Relaxed point defects in Li5NbO5 (C2/m)

Each is one defect in a periodic cell, named by the atoms that it adds and removes. Nearby atoms may have rearranged, and its site needn't be the most stable one. Unless it was free, the lattice is the bulk crystal's, which may come from another functional.

One Li vacancy (Li39Nb8O40, charge -1), loosely relaxed in r2SCAN:
87
Lattice="9.6723 0 0.0065 1.8645 8.0203 -5.4784 -1.8645 8.0203 5.4784" pbc="T T T"
Li 4.268 8.023 -4.678
O 9.523 8.02 -4.427
O 7.515 5.993 -3.692
O 7.515 10.05 -3.693
O 2.718 8.018 -3.614
Li 3.021 6.039 -3.526
Li 7.853 8.023 -3.45
Li 3.017 10.004 -3.525
O 10.6 6.01 -2.768
Nb 10.617 8.021 -2.814
O 10.606 10.033 -2.774
Nb 0.935 4.013 -2.739
O 5.771 4.013 -2.735
Nb 5.761 6.023 -2.737
O 5.796 8.021 -2.723
Nb 5.76 10.022 -2.739
Li 3.66 4.015 -1.976
Li 8.506 6.04 -1.964
Li 8.502 10.005 -1.963
Li 3.659 12.03 -1.977
Li 3.623 8.022 -1.926
O 8.849 4.021 -1.773
O 4.009 6.011 -1.775
O 8.856 8.024 -1.759
O 4.008 10.034 -1.776
O 8.849 12.022 -1.772
O 6.714 2.004 -0.977
O 1.868 4.029 -0.978
O 6.694 6.015 -0.973
O 1.842 8.023 -0.982
O 6.692 10.03 -0.973
O 1.867 12.015 -0.978
O 6.714 14.039 -0.977
Li 2.331 1.995 -0.86
Li 2.319 6.042 -0.852
Li 2.32 10.003 -0.852
Li 2.331 14.051 -0.859
Li 7.172 4.019 -0.845
Li 7.207 8.022 -0.824
Li 7.173 12.026 -0.844
Li 4.838 1.987 0.002
Li 0.001 4.007 -0.001
Li 4.837 6.009 0.003
Li 0.002 8.023 0
Li 4.837 10.035 0.002
Li 0.001 12.036 0
Li 4.836 14.055 0.003
Li 2.501 4.018 0.85
Li 2.467 8.022 0.83
Li 2.502 12.026 0.849
Li 7.343 1.993 0.865
Li 7.354 6.041 0.858
Li 7.355 10.003 0.857
Li 7.343 14.049 0.865
O 2.96 2.003 0.982
O 7.806 4.028 0.984
O 2.982 6.015 0.978
O 7.831 8.022 0.988
O 2.981 10.03 0.979
O 7.807 12.015 0.985
O 2.961 14.038 0.983
O 0.825 4.022 1.778
O 5.666 6.01 1.782
O 0.819 8.02 1.765
O 5.666 10.033 1.781
O 0.826 12.023 1.778
Li 6.05 8.022 1.931
Li 6.014 4.014 1.981
Li 1.171 6.039 1.968
Li 1.17 10.005 1.969
Li 6.014 12.029 1.982
Nb -0.93 4.011 2.739
O 3.904 4.012 2.74
Nb 3.912 6.023 2.743
O 3.878 8.023 2.73
Nb 3.912 10.024 2.743
O -0.93 6.011 2.777
Nb -0.94 8.027 2.821
O -0.926 10.037 2.775
Li 6.656 6.041 3.531
Li 1.822 8.022 3.456
Li 6.655 10.005 3.532
O 6.957 8.024 3.618
O 2.16 5.994 3.699
O 2.16 10.051 3.698
O 0.153 8.023 4.433
Li 5.406 8.022 4.684

One Nb vacancy (Li40Nb7O40, charge -5), loosely relaxed in r2SCAN:
87
Lattice="9.6723 0 0.0065 1.8645 8.0203 -5.4784 -1.8645 8.0203 5.4784" pbc="T T T"
Li 11.02 8.021 -4.879
Li 4.357 8.02 -4.751
O 9.235 8.018 -4.7
O 2.823 8.019 -3.889
O 7.546 5.926 -3.615
O 7.546 10.115 -3.616
Li 2.805 6.232 -3.46
Li 2.806 9.809 -3.463
Li 8.087 8.021 -3.339
O 5.769 4.022 -2.733
Nb 0.934 4.118 -2.741
O 0.939 5.975 -2.743
Nb 5.769 6.048 -2.737
O 5.777 8.02 -2.744
Nb 5.77 9.993 -2.738
O 10.606 10.068 -2.747
Nb 0.935 11.923 -2.743
O 5.768 12.019 -2.74
Li 3.438 8.021 -2.134
Li 3.633 4.012 -2.014
Li 8.75 6.238 -2.024
Li 8.747 9.806 -2.023
Li 3.633 12.029 -2.015
O 3.991 5.931 -1.86
O 3.992 10.11 -1.86
O 8.851 3.981 -1.742
O 8.851 12.06 -1.742
O 8.721 8.022 -1.584
O 6.674 2.114 -0.982
O 1.882 3.952 -0.984
O 1.882 12.085 -0.984
O 6.674 13.925 -0.982
Li 2.33 1.965 -0.881
O 6.565 6 -0.913
Li 2.364 6.169 -0.889
Li 2.367 9.875 -0.886
O 6.566 10.042 -0.913
Li 2.329 14.076 -0.882
Li 7.181 4.065 -0.826
O 2.291 8.022 -0.774
Li 7.183 11.975 -0.825
Li 7.185 8.02 -0.723
Li 0.507 8.022 -0.563
Li 4.894 1.967 0.033
Li 0.002 4.013 -0.003
Li 4.777 6.056 -0.029
Li 4.779 9.986 -0.029
Li 0.003 12.028 -0.002
Li 4.894 14.072 0.032
Li 2.495 3.96 0.826
Li 2.493 12.082 0.827
Li 7.305 1.852 0.888
O 3.105 2.024 0.918
Li 7.344 6.058 0.884
Li 7.345 9.983 0.885
O 3.105 14.015 0.917
Li 7.303 14.185 0.886
O 7.793 4.074 0.984
O 3.003 5.909 0.986
Li 2.578 8.02 0.952
O 3.004 10.134 0.986
O 7.794 11.97 0.985
O 7.614 8.019 1.113
O 0.826 4.043 1.743
O 0.816 8.019 1.707
O 0.825 11.995 1.745
O 5.664 6.021 1.818
O 5.664 10.021 1.817
Li 1.114 6.031 1.936
Li 1.113 10.009 1.936
Li 6.043 4.011 2.017
Li 6.043 12.031 2.018
Li 5.993 8.021 2.059
O -0.93 6.035 2.742
Nb 3.905 5.967 2.741
Nb -0.932 8.021 2.742
O 3.906 8.021 2.742
O -0.932 10.007 2.739
Nb 3.905 10.075 2.742
Li 1.819 8.02 3.423
Li 6.698 6.029 3.548
Li 6.698 10.012 3.547
O 2.147 6.02 3.666
O 2.148 10.02 3.666
O 6.991 8.021 3.777
O 0.201 8.022 4.37
Li 5.229 8.021 4.53

One Nb vacancy (Li40Nb7O40, charge -4, atomic moments summing to 0.9 μB), loosely relaxed in r2SCAN:
87
Lattice="9.6723 0 0.0065 1.8645 8.0203 -5.4784 -1.8645 8.0203 5.4784" pbc="T T T"
Li 11.122 8.02 -5.062
Li 4.38 8.021 -4.719
O 9.352 8.019 -4.65
O 2.798 8.02 -3.86
O 7.543 5.953 -3.637
O 7.544 10.087 -3.639
Li 2.817 6.195 -3.456
Li 2.817 9.846 -3.457
Li 8.059 8.02 -3.378
O 10.604 10.07 -2.751
O 5.766 4.017 -2.735
Nb 0.935 4.119 -2.743
O 0.936 5.971 -2.749
Nb 5.769 6.041 -2.738
O 5.778 8.02 -2.747
Nb 5.77 9.999 -2.739
Nb 0.935 11.925 -2.744
O 5.767 12.024 -2.738
Li 3.462 8.021 -2.095
Li 3.634 4.02 -2.006
Li 8.734 6.198 -2.028
Li 8.732 9.845 -2.029
Li 3.634 12.021 -2.007
O 8.85 3.985 -1.75
O 3.994 5.965 -1.837
O 3.995 10.078 -1.839
O 8.85 12.057 -1.751
O 8.745 8.021 -1.615
O 6.68 2.07 -0.977
O 1.884 3.967 -0.979
O 1.884 12.07 -0.98
O 6.679 13.971 -0.977
Li 2.325 1.98 -0.879
O 6.599 6.009 -0.93
Li 2.321 6.139 -0.906
Li 2.325 9.905 -0.904
O 6.6 10.033 -0.931
Li 2.324 14.062 -0.88
Li 7.187 4.052 -0.829
O 2.164 8.022 -0.825
Li 7.162 8.02 -0.753
Li 7.189 11.989 -0.829
Li 0.399 8.021 -0.38
Li 4.877 1.992 0.025
Li 0.003 4.015 -0.003
Li 4.798 6.032 -0.021
Li 4.799 10.01 -0.021
Li 0.003 12.027 -0.003
Li 4.875 14.048 0.025
Li 2.49 3.975 0.831
Li 2.489 12.066 0.83
Li 7.349 1.882 0.907
O 3.073 2.017 0.934
Li 7.35 6.045 0.882
Li 2.569 8.02 0.927
Li 7.351 9.995 0.882
O 3.071 14.023 0.935
Li 7.346 14.156 0.905
O 7.794 4.066 0.979
O 2.998 5.958 0.98
O 2.999 10.083 0.979
O 7.794 11.977 0.98
O 7.651 8.019 1.08
O 0.82 8.02 1.71
O 0.828 4.041 1.751
O 5.663 6.018 1.81
O 5.664 10.023 1.809
O 0.828 11.997 1.753
Li 6.044 4.005 2.007
Li 1.117 6.025 1.95
Li 6.006 8.021 2.045
Li 1.118 10.016 1.95
Li 6.044 12.036 2.008
O -0.929 6.039 2.746
Nb 3.905 5.98 2.742
Nb -0.931 8.016 2.745
O 3.906 8.022 2.745
O -0.931 9.999 2.743
Nb 3.906 10.062 2.742
Li 1.808 8.02 3.438
Li 6.695 6.023 3.535
Li 6.695 10.019 3.535
O 2.148 6.017 3.674
O 2.149 10.024 3.674
O 6.989 8.022 3.776
O 0.167 8.022 4.406
Li 5.236 8.021 4.553

One interstitial O atom (Li40Nb8O41, charge -2), loosely relaxed in r2SCAN:
89
Lattice="9.6723 0 0.0065 1.8645 8.0203 -5.4784 -1.8645 8.0203 5.4784" pbc="T T T"
Li 4.385 8 -4.62
O 9.699 7.996 -4.486
O 7.545 6.017 -3.699
O 2.698 8.023 -3.699
O 7.558 9.923 -3.636
Li 3.065 5.982 -3.498
Li 7.893 7.987 -3.49
Li 3.09 10.062 -3.515
Nb 5.801 10.023 -2.752
Nb 0.977 4.028 -2.709
O 0.989 6.012 -2.722
Nb 5.777 6.015 -2.709
Nb 0.948 8.029 -2.729
O 5.779 8.011 -2.716
O 10.589 10.012 -2.719
O 5.765 12.024 -2.674
Li 3.693 8.032 -1.972
Li 8.507 10.047 -1.964
Li 3.685 12.023 -1.997
Li 8.482 5.966 -1.948
O 8.885 3.999 -1.782
O 4.012 6.084 -1.823
O 8.876 7.991 -1.762
O 4.025 10.009 -1.767
O 8.864 12.023 -1.752
Li 3.91 4 -1.593
O 6.748 1.922 -1.009
O 1.878 3.984 -0.969
O 6.754 6.064 -1.003
O 1.878 8.022 -0.975
O 6.713 10.008 -0.962
O 1.88 12.026 -0.985
O 6.708 14.045 -0.965
Li 7.174 12.024 -0.867
Li 2.376 1.993 -0.829
Li 2.366 6.013 -0.838
Li 7.183 8.023 -0.848
Li 2.358 10.039 -0.842
Li 2.363 14.01 -0.84
Li 6.676 4.002 -0.69
Li 4.854 2.213 0.009
Li 0.009 3.987 0.006
O 4.855 3.995 0.01
Li 4.853 5.777 0.01
Li 0.017 8 0.003
Li 4.851 10.007 0.006
Li 0 12.019 0.003
Li 4.849 14.036 0.006
Li 0.017 16.024 0.004
Li 3.03 4.001 0.706
Li 7.332 1.988 0.844
Li 7.335 6.019 0.85
Li 2.527 8.022 0.865
Li 7.346 10.043 0.856
Li 2.519 12.025 0.869
Li 7.341 14.01 0.85
O 2.955 1.928 1.022
O 7.826 3.988 0.98
O 2.944 6.057 1.013
O 7.827 8.024 0.987
O 2.99 10.014 0.976
O 7.825 12.029 0.992
O 2.995 14.038 0.979
Li 5.805 4.002 1.615
O 0.818 3.994 1.798
O 5.691 6.092 1.84
O 0.829 7.993 1.775
O 5.679 10.008 1.779
O 0.831 12.019 1.753
Li 1.218 5.964 1.96
Li 6.017 8.034 1.985
Li 1.199 10.049 1.974
Li 6.024 12.024 2.011
Nb 8.717 4.023 2.728
Nb 3.93 6.018 2.718
O 8.722 6.007 2.736
Nb -0.92 8.027 2.74
O 3.906 8.014 2.725
O -0.889 10.014 2.73
O 3.94 12.017 2.695
Nb 3.911 10.017 2.761
Li 6.639 5.987 3.512
Li 1.815 7.99 3.5
Li 6.614 10.063 3.526
O 2.148 9.929 3.65
O 2.16 6.017 3.708
O 7.008 8.024 3.714
O 0.006 7.995 4.503
Li 5.324 8 4.638

One interstitial O atom (Li40Nb8O41, charge -1, atomic moments summing to 0.8 μB), loosely relaxed in r2SCAN:
89
Lattice="9.6723 0 0.0065 1.8645 8.0203 -5.4784 -1.8645 8.0203 5.4784" pbc="T T T"
Li 4.386 8 -4.618
O 9.692 7.98 -4.492
O 7.534 6 -3.693
O 2.701 8.009 -3.696
O 7.555 9.942 -3.662
Li 3.062 5.99 -3.488
Li 7.886 7.993 -3.499
Li 3.066 10.031 -3.504
Nb 5.8 10.011 -2.755
O 10.607 10.013 -2.753
Nb 0.968 4.013 -2.72
O 5.781 4 -2.668
O 0.963 6.013 -2.708
Nb 5.77 6.008 -2.709
Nb 0.948 8.021 -2.736
O 5.784 8.009 -2.731
Li 8.502 5.995 -1.961
Li 3.684 8.029 -1.966
Li 8.507 10.036 -1.976
Li 3.671 12.021 -1.977
O 8.86 4.002 -1.78
O 4.014 6.08 -1.803
O 8.869 8.012 -1.768
O 4.034 10.023 -1.772
O 8.865 12.022 -1.778
Li 3.779 4.001 -1.681
O 6.75 1.954 -0.987
O 1.858 3.998 -0.953
O 6.751 6.047 -0.987
O 1.877 8.041 -0.972
O 6.711 10.034 -0.972
O 1.872 12.022 -0.977
O 6.71 14.01 -0.973
Li 7.193 12.022 -0.859
Li 2.349 1.971 -0.841
Li 7.072 4.001 -0.817
Li 2.349 6.035 -0.842
Li 7.183 8.022 -0.847
Li 2.363 10.034 -0.839
Li 2.365 14.012 -0.837
Li 4.851 2.137 0.007
Li 0.015 3.997 0.004
O 4.852 4.001 0.007
Li 4.853 5.864 0.006
Li 0.016 8.021 0.003
Li 4.852 10.028 0.006
Li 0.015 12.02 0.004
Li 4.852 14.016 0.006
Li 0.015 16.016 0.004
Li 2.631 4.001 0.829
Li 7.354 1.972 0.854
Li 7.355 6.035 0.855
Li 2.522 8.023 0.861
Li 7.34 10.034 0.852
Li 2.51 12.022 0.872
Li 7.338 14.012 0.851
O 2.953 1.954 1.001
O 7.845 3.999 0.966
O 2.952 6.046 0.999
O 7.827 8.041 0.986
O 2.992 10.035 0.985
O 7.83 12.022 0.991
O 2.994 14.01 0.987
Li 5.925 4.001 1.695
O 0.844 4 1.793
O 5.69 6.08 1.816
O 0.835 8.01 1.782
O 5.669 10.023 1.785
O 0.838 12.021 1.791
Li 1.201 5.994 1.974
Li 6.02 8.029 1.979
Li 1.197 10.036 1.989
Li 6.032 12.022 1.99
O 3.924 4.003 2.681
Nb 8.735 4.006 2.733
Nb 3.935 6.013 2.722
O 8.741 6.009 2.722
Nb -0.917 8.021 2.742
O 3.918 8.012 2.743
O -0.903 10.017 2.766
Nb 3.905 10.011 2.769
Li 6.641 5.991 3.502
Li 1.818 7.993 3.512
Li 6.637 10.032 3.517
O 2.17 6 3.706
O 7.004 8.011 3.709
O 2.148 9.942 3.675
O 0.011 7.98 4.506
Li 5.319 8 4.632

One interstitial Li atom (Li41Nb8O40, charge +1), loosely relaxed in r2SCAN:
89
Lattice="9.6723 0 0.0065 1.8645 8.0203 -5.4784 -1.8645 8.0203 5.4784" pbc="T T T"
Li 4.321 7.987 -4.629
O 9.685 7.944 -4.495
O 7.486 10.037 -3.8
O 7.535 5.984 -3.691
O 2.693 7.999 -3.691
Li 3.058 6.004 -3.491
Li 7.881 8.01 -3.513
Li 3.006 10.007 -3.53
O 10.569 10.017 -2.861
O 5.806 8.038 -2.762
O 0.97 6.009 -2.687
Nb 5.782 6.066 -2.729
Nb 0.952 7.985 -2.729
Nb 5.73 10.074 -2.729
O 5.784 4.025 -2.58
Li 8.557 6.055 -1.995
Li 3.653 8.035 -1.963
Li 8.493 10.019 -2.006
Li 3.617 12.046 -1.995
Li 3.696 4.022 -1.938
O 8.908 4.038 -1.781
O 4.028 6.054 -1.77
O 8.855 8.046 -1.792
O 4.006 10.042 -1.779
O 8.848 12.024 -1.754
O 6.791 1.994 -0.957
O 1.91 4.013 -0.974
Li 7.315 4.217 -0.996
O 6.737 6.064 -0.973
O 1.87 8.081 -0.978
O 6.699 10.047 -1.005
O 1.836 12.008 -1.024
O 6.685 13.989 -0.981
Li 2.267 2.002 -0.878
Li 2.337 6.016 -0.852
Li 7.183 8.036 -0.853
Li 2.344 10.041 -0.821
Li 7.188 12.035 -0.793
Li 2.336 14.018 -0.841
Li 0.09 4.023 -0.05
Li 4.825 6.081 0.014
Li 9.66 8.062 0.006
Li 4.827 10.038 0.027
Li 0.017 12.02 -0.009
Li 4.84 13.974 0.003
Li 0.007 15.986 -0.004
Li 4.499 1.609 0.055
Li 6.11 3.129 0.293
Li 2.496 8.043 0.847
Li 7.341 10.023 0.842
Li 2.497 12.035 0.825
Li 7.341 14.026 0.837
Li 7.565 1.823 0.939
Li 2.518 4.013 0.859
Li 7.329 6.032 0.874
O 2.894 1.948 0.992
O 7.653 3.99 0.966
O 2.964 6.054 0.978
O 7.804 8.068 0.984
O 3.001 10.059 1.021
O 7.843 12.021 0.998
O 2.988 13.992 0.993
O 0.789 4.018 1.745
O 5.648 6.035 1.795
O 0.826 8.028 1.777
O 5.668 10.046 1.798
O 0.862 12.03 1.785
Li 1.161 6.016 1.94
Li 6.015 8.042 1.983
Li 1.199 10.015 1.995
Li 6.076 12.039 1.965
Li 5.908 4.134 2.207
O 3.902 4.019 2.657
Nb 8.708 3.993 2.704
O 8.701 6 2.66
Nb 3.88 6.077 2.743
Nb 8.739 8 2.736
Nb -0.877 12.003 2.737
O 3.92 8.042 2.795
O -0.894 10.017 2.802
Nb 3.927 10.078 2.779
Li 6.63 6.04 3.531
Li 1.771 8.001 3.488
Li 6.669 10.027 3.526
O 2.129 5.994 3.689
O 6.991 8.01 3.702
O 2.161 9.994 3.741
O 0.004 7.962 4.491
Li 5.312 8.011 4.629

One interstitial Nb atom (Li40Nb9O40, charge +5), loosely relaxed in r2SCAN:
89
Lattice="9.6723 0 0.0065 1.8645 8.0203 -5.4784 -1.8645 8.0203 5.4784" pbc="T T T"
Li 4.394 8.006 -4.645
O 9.749 7.968 -4.5
O 7.537 6.051 -3.693
O 2.787 7.95 -3.699
O 7.52 9.975 -3.682
Li 7.969 8.044 -3.571
Li 3.062 6.017 -3.458
Li 3.129 9.821 -3.445
O 1.152 10.107 -3.02
Nb 5.772 6.027 -2.776
Nb 1.046 8.033 -2.788
O 5.919 4.014 -2.672
Nb 1.029 4.059 -2.709
O 1.062 6.021 -2.695
Nb 5.789 10.005 -2.71
O 5.797 12.015 -2.697
O 5.816 7.98 -2.519
Nb 0.961 11.966 -2.54
Li 8.66 6.157 -2.19
Li 8.461 10.027 -1.972
Li 3.72 3.956 -1.918
Li 3.746 7.975 -1.883
O 8.976 8.116 -1.847
O 4.046 10.052 -1.753
O 4.087 5.932 -1.717
Li 3.894 12.015 -1.74
O 8.901 11.954 -1.708
O 9.007 4.522 -1.215
Li 7.349 8.177 -1.077
O 6.794 1.971 -0.993
O 1.974 3.809 -1.018
Li 6.97 3.866 -1.01
O 1.929 8.081 -0.994
O 1.999 12.038 -0.993
O 6.715 14.006 -0.994
O 6.905 5.968 -0.89
O 6.76 10.023 -0.938
Li 2.468 1.942 -0.79
Li 2.286 6.053 -0.842
Li 2.453 9.962 -0.784
Li 7.105 12.027 -0.833
Li 2.392 14.046 -0.789
Li 0.38 3.444 -0.127
Li 0.175 8.168 -0.067
Li 4.902 1.969 0.018
Li 4.885 9.984 0.024
Li 4.909 14.089 0.001
Li 9.659 15.936 0.001
Li 4.503 5.698 0.103
Li 9.472 12.03 0.122
Li 6.249 7.135 0.387
Nb 8.328 5.519 0.462
Li 7.344 1.96 0.849
O 8.045 7.562 0.77
Li 7.351 14.031 0.808
Li 2.477 4.028 0.86
Li 2.54 8.011 0.881
Li 7.313 10.15 0.907
Li 2.541 12.003 0.889
O 2.934 1.957 1.047
O 7.391 4.037 1.031
O 2.885 5.947 1.016
O 2.984 10.078 1.013
O 2.992 14.02 1.026
O 7.724 12.064 1.13
O 0.359 4.477 1.354
O 5.561 6.117 1.711
O 0.813 8.079 1.807
O 5.672 9.894 1.787
O 0.803 12.007 1.776
Li 5.898 12.063 1.866
Li 5.833 4.003 2.047
Li 1.227 6.096 1.978
Li 1.242 10.004 1.97
Li 5.714 8.019 2.298
O 8.558 5.955 2.629
O 8.511 10.017 2.725
Nb 3.858 6.011 2.778
Nb -0.912 8.046 2.781
O 3.829 8.01 2.78
Nb 3.906 10.015 2.751
Li 6.646 6.023 3.408
Li 1.863 8.023 3.503
Li 6.619 9.831 3.479
O 2.124 5.987 3.732
O 6.986 7.949 3.661
O 2.19 10.015 3.727
O -0.004 7.938 4.458
Li 5.318 7.984 4.695

One interstitial Nb atom (Li40Nb9O40, charge +4, atomic moments summing to 0.8 μB), loosely relaxed in r2SCAN:
89
Lattice="9.6723 0 0.0065 1.8645 8.0203 -5.4784 -1.8645 8.0203 5.4784" pbc="T T T"
Li 4.379 8.03 -4.644
O 9.737 7.967 -4.478
O 7.511 6.034 -3.716
O 2.754 8.033 -3.701
O 7.561 9.973 -3.668
Li 3.012 6.026 -3.468
Li 7.949 8.028 -3.549
Li 3.126 9.991 -3.481
Nb 5.735 6.023 -2.81
Nb 1.03 8.034 -2.753
Nb 0.988 4.056 -2.683
O 1.072 6.009 -2.723
Nb 5.815 10.008 -2.717
O 10.586 10.039 -2.717
O 5.938 4.014 -2.637
O 5.804 7.982 -2.578
Nb 1.012 11.967 -2.565
Li 8.705 6.143 -2.245
Li 8.572 10.051 -1.98
Li 3.761 12.008 -1.968
Li 3.675 3.943 -1.928
Li 3.727 8.017 -1.934
O 4.036 5.92 -1.777
O 8.944 7.986 -1.798
O 4.067 10.044 -1.752
O 8.894 12.072 -1.721
O 8.914 4.618 -1.196
Li 7.329 8.223 -1.068
O 6.794 1.919 -0.99
O 1.926 3.843 -0.97
Li 7.081 3.782 -1.003
O 1.952 8.044 -0.983
O 6.776 10.049 -0.951
O 6.705 14.008 -1.014
Li 2.274 6.035 -0.851
O 6.667 6.102 -0.89
O 1.895 12.1 -0.906
Li 2.427 1.954 -0.798
Li 2.431 9.959 -0.797
Li 7.162 12.02 -0.831
Li 2.414 14.047 -0.812
Li 0.187 8.037 -0.067
Li 4.873 1.924 0.037
Li 0.352 3.778 0.049
Li 4.557 5.621 0.03
Li 4.871 10.089 0.016
Li 4.923 14.055 -0.045
Li -0.006 15.954 0.017
Li 9.574 12.051 0.084
Li 5.956 7.351 0.315
Nb 8.046 5.742 0.413
Li 7.347 14.017 0.799
Li 7.362 1.948 0.868
Li 2.565 3.941 0.923
O 7.789 7.785 0.862
Li 2.545 7.992 0.876
Li 7.335 10.067 0.906
Li 2.507 12.013 0.885
O 3.022 1.917 1.008
O 7.669 3.959 1.041
O 2.917 5.944 0.974
O 2.997 10.108 1.006
O 2.95 14.027 0.997
O 7.706 12.05 1.151
O 5.637 6.072 1.677
O 0.827 3.929 1.836
O 0.796 8.122 1.776
O 5.68 9.912 1.794
O 0.775 11.978 1.823
Li 1.163 5.964 1.902
Li 5.893 12.053 1.876
Li 5.974 3.986 2.027
Li 1.251 10.019 1.95
Li 5.845 8.002 2.296
O 8.763 5.961 2.435
O 3.951 3.993 2.69
Nb 3.873 5.996 2.731
O 3.869 8 2.692
Nb 3.918 10.003 2.746
Nb -0.899 8.062 2.77
O 8.498 10.017 2.791
Li 6.619 5.977 3.462
Li 1.852 8.006 3.471
Li 6.64 9.803 3.521
O 2.152 6 3.686
O 7.024 7.884 3.711
O 2.191 10.001 3.712
O 0.015 7.93 4.451
Li 5.333 7.958 4.708

O in place of one Li atom (Li39Nb8O41, charge +1), loosely relaxed in r2SCAN:
88
Lattice="9.6723 0 0.0065 1.8645 8.0203 -5.4784 -1.8645 8.0203 5.4784" pbc="T T T"
O 9.784 8.021 -4.77
Li 4.269 8.02 -4.677
O 7.526 6.07 -3.715
O 7.525 9.971 -3.714
Li 3.023 6.024 -3.543
O 2.751 8.018 -3.533
Li 3.023 10.014 -3.545
Li 7.697 8.021 -3.399
O 10.576 6.043 -2.822
O 10.577 9.996 -2.822
Nb 5.764 6.015 -2.745
O 5.774 8.019 -2.692
Nb 5.764 10.023 -2.745
Nb 1.061 8.02 -2.635
Li 3.64 4.017 -1.971
Li 8.503 6.036 -1.999
Li 8.503 10.005 -1.999
Li 3.639 12.024 -1.972
Li 3.788 8.02 -1.925
O 8.843 4.04 -1.783
O 4.021 6 -1.774
O 8.862 8.021 -1.839
O 4.02 10.041 -1.774
O 8.844 12.002 -1.783
O 6.684 2.033 -0.97
O 1.858 4.045 -0.99
O 6.703 6.018 -0.981
O 6.702 10.023 -0.98
O 1.858 11.997 -0.989
O 6.683 14.007 -0.971
Li 2.311 2.009 -0.858
O 1.85 8.02 -0.911
Li 2.312 14.033 -0.858
Li 7.17 4.048 -0.844
Li 2.376 5.966 -0.818
Li 7.156 8.021 -0.843
Li 2.375 10.074 -0.818
Li 7.171 11.992 -0.844
Li 4.809 2.022 0.001
Li 9.666 4.015 0.001
Li 4.868 5.993 0.002
Li 9.606 8.021 -0.008
Li 4.867 10.048 0.002
Li 9.667 12.023 0.002
Li 4.809 14.018 0
Li 7.362 2.043 0.836
Li 2.501 3.992 0.845
Li 2.501 12.048 0.846
Li 7.363 13.996 0.834
Li 7.338 6.03 0.872
Li 2.567 8.02 0.887
Li 7.338 10.01 0.872
O 2.955 1.995 0.979
O 7.798 4.038 0.988
O 2.981 6.03 0.981
O 2.98 10.01 0.981
O 7.799 12.002 0.988
O 2.955 14.044 0.979
O 7.782 8.02 1.053
O 0.84 8.02 1.739
O 0.813 4.029 1.779
O 5.671 6.048 1.805
O 5.671 9.993 1.805
O 0.812 12.009 1.781
Li 1.221 5.97 1.95
Li 5.948 8.021 1.875
Li 6.007 4.003 1.969
Li 1.221 10.071 1.95
Li 6.007 12.037 1.969
O 3.941 4.003 2.69
Nb 8.724 4.005 2.738
Nb 3.913 5.99 2.746
Nb -0.792 8.021 2.736
Nb 3.913 10.053 2.747
O 3.942 12.038 2.691
Nb 8.723 12.033 2.739
O 8.686 6.035 2.816
O 3.898 8.022 2.799
O 8.684 10.005 2.817
Li 1.89 8.021 3.513
Li 6.642 5.978 3.561
Li 6.643 10.06 3.562
O 2.144 5.989 3.681
O 2.144 10.053 3.681
O 6.875 8.019 3.879
O 0.139 8.022 4.417
Li 5.013 8.019 4.505
O 7.257 8.051 5.324

O in place of one Li atom (Li39Nb8O41, charge +3), loosely relaxed in r2SCAN:
88
Lattice="9.6723 0 0.0065 1.8645 8.0203 -5.4784 -1.8645 8.0203 5.4784" pbc="T T T"
O 9.851 8.022 -4.848
Li 4.27 8.022 -4.67
O 7.521 6.075 -3.713
O 7.522 9.965 -3.712
Li 3.016 6.019 -3.547
O 2.733 8.017 -3.545
Li 3.016 10.021 -3.547
Li 7.669 8.021 -3.378
O 10.551 6.054 -2.872
O 10.555 9.988 -2.871
Nb 5.762 6.016 -2.745
O 5.759 8.02 -2.707
Nb 5.76 10.025 -2.744
Nb 1.082 8.021 -2.58
Li 3.646 4.017 -1.959
Li 8.506 6.046 -2.002
Li 8.504 9.996 -2
Li 3.646 12.024 -1.959
Li 3.805 8.02 -1.938
O 8.84 4.061 -1.791
O 4.024 5.996 -1.774
O 8.875 8.021 -1.844
O 4.02 10.045 -1.775
O 8.84 11.981 -1.791
O 6.72 1.997 -0.96
O 1.849 4.061 -0.994
O 6.701 6.037 -0.978
O 6.7 10.003 -0.977
O 1.849 11.983 -0.994
O 6.72 14.044 -0.96
Li 2.31 2.012 -0.854
Li 7.16 4.068 -0.857
O 1.868 8.02 -0.887
Li 7.159 11.972 -0.859
Li 2.309 14.028 -0.853
Li 2.395 5.961 -0.807
Li 7.163 8.02 -0.841
Li 2.394 10.081 -0.806
Li 4.797 2.018 0.017
Li 9.656 4.047 -0.002
Li 4.886 5.981 -0.005
Li 9.593 8.02 -0.009
Li 4.885 10.058 -0.007
Li 9.656 11.995 -0.002
Li 4.797 14.022 0.018
Li 2.49 3.989 0.84
Li 2.489 12.05 0.839
Li 7.333 2.136 0.861
Li 7.35 6.034 0.868
Li 2.604 8.02 0.907
Li 7.348 10.006 0.869
Li 7.333 13.905 0.861
O 2.947 2.014 0.981
O 7.793 4.061 0.98
O 2.99 6.015 0.986
O 2.991 10.025 0.988
O 7.793 11.979 0.98
O 2.948 14.023 0.982
O 7.792 8.02 1.059
O 0.863 8.021 1.735
O 0.802 4.049 1.783
O 5.679 6.055 1.807
Li 5.933 8.021 1.802
O 5.677 9.985 1.808
O 0.801 11.992 1.784
Li 1.24 5.963 1.948
Li 1.239 10.079 1.949
Li 5.983 3.998 1.969
Li 5.982 12.041 1.969
O 3.964 4.008 2.736
Nb 8.721 4.004 2.741
Nb 3.916 5.987 2.726
Nb -0.755 8.021 2.708
Nb 3.917 10.05 2.727
O 3.965 12.033 2.737
Nb 8.72 12.038 2.739
O 8.649 6.044 2.844
O 3.896 8.019 2.777
O 8.649 9.997 2.844
Li 6.645 5.902 3.521
Li 1.907 8.02 3.542
Li 6.643 10.139 3.521
O 2.166 5.99 3.695
O 2.166 10.052 3.694
O 6.874 8.022 3.964
O 0.132 8.021 4.423
Li 4.926 8.018 4.478
O 7.247 8.036 5.311
